Relaxed structures: AlSb/AlAs0.1875Sb0.8125 on AlAs0.1875Sb0.8125(001)

Each layer is strained to the substrate's lattice, and an alloy is one quasirandom cell.

Bulk AlSb, strained in its (001) plane (AlSb), relaxed in r2SCAN+rVV10:
{"group": "I-4m2", "cell": {"a": 4.293, "c": 6.255}, "sites": [["Al", "2d", 0, 0.5, 0.75], ["Sb", "2b", 0, 0, 0.5]]}

A superlattice of the two layers (48 Al, 5 As and 43 Sb atoms), relaxed in r2SCAN:
96
Lattice="8.5857 0 0 0 8.5857 0 0 0 36.9651" pbc="T T T"
Al -0.001 0.109 0.73
Al 0.029 4.179 0.698
Al 4.298 0.008 0.835
Al 4.265 4.285 0.797
Sb 2.119 0.021 2.342
Sb 6.47 0.022 2.344
Sb 2.119 4.268 2.344
Sb 6.466 4.27 2.29
Al 2.144 2.144 3.928
Al 6.443 2.159 3.91
Al 2.118 6.439 3.881
Al 6.47 6.426 3.864
Sb 4.298 6.436 5.418
Sb 4.298 2.149 5.475
Sb 8.582 2.149 5.484
Sb 8.582 6.435 5.474
Al 0 4.295 7.042
Al 4.294 4.306 7.02
Al 4.296 8.572 7.016
Al 8.583 8.583 7.037
Sb 2.152 4.297 8.595
Sb 6.435 4.297 8.595
Sb 2.152 8.582 8.595
Sb 6.435 8.581 8.595
Al 2.149 2.149 10.161
Al 6.437 2.147 10.157
Al 2.147 6.436 10.166
Al 6.439 6.439 10.162
Sb 4.297 2.151 11.728
Sb 8.583 2.151 11.729
Sb 4.296 6.435 11.727
Sb 8.583 6.435 11.728
Al 4.292 -0.001 13.282
Al 4.307 4.294 13.301
Al 8.572 4.296 13.307
Al 0.001 8.582 13.289
Sb 2.151 4.299 14.846
Sb 2.151 8.58 14.849
Sb 6.435 8.58 14.846
Sb 6.435 4.299 14.902
Al 6.437 2.117 16.434
Al 2.147 2.15 16.397
Al 2.162 6.436 16.421
Al 6.425 6.469 16.457
Sb 0.017 2.125 17.971
Sb 4.274 2.124 17.98
Sb 0.018 6.464 17.98
Sb 4.276 6.46 18.04
Al 4.301 4.262 19.543
Al 8.576 4.292 19.494
Al 0.108 0.005 19.574
Al 4.179 0.031 19.619
Sb 6.459 0.026 21.039
As 2.121 0.031 21.053
Sb 2.123 4.271 21.054
Sb 6.462 4.263 21.104
Al 2.135 6.548 22.451
Al 2.048 2.049 22.553
Al 6.444 6.471 22.582
Al 6.559 2.107 22.68
As 0.051 2.097 24.078
Sb 4.263 2.106 24.061
Sb 0.041 6.469 24.075
Sb 4.248 6.483 24.064
Al 0.027 4.18 25.475
Al 0.101 0.091 25.586
Al 4.275 4.29 25.557
Al 4.18 0.008 25.673
As 2.121 0.019 27.073
Sb 6.454 0.016 27.07
Sb 2.128 4.28 27.087
Sb 6.463 4.277 27.078
Al 2.143 2.038 28.533
Al 2.13 6.553 28.513
Al 6.453 6.462 28.631
Al 6.438 2.125 28.654
Sb 0.041 2.104 30.147
Sb 4.247 2.103 30.147
Sb 0.042 6.487 30.147
Sb 4.25 6.483 30.148
Al 0.035 4.295 31.632
Al 4.258 4.278 31.657
Al 0.104 0.003 31.77
Al 4.181 0.018 31.789
As 2.126 0.026 33.235
Sb 6.451 0.019 33.222
Sb 2.13 4.28 33.236
Sb 6.456 4.268 33.174
Al 2.139 6.552 34.642
Al 2.051 2.048 34.728
Al 6.441 6.428 34.715
Al 6.551 2.149 34.801
As 0.026 2.126 36.216
Sb 4.281 2.129 36.22
Sb 0.019 6.452 36.234
Sb 4.27 6.457 36.231
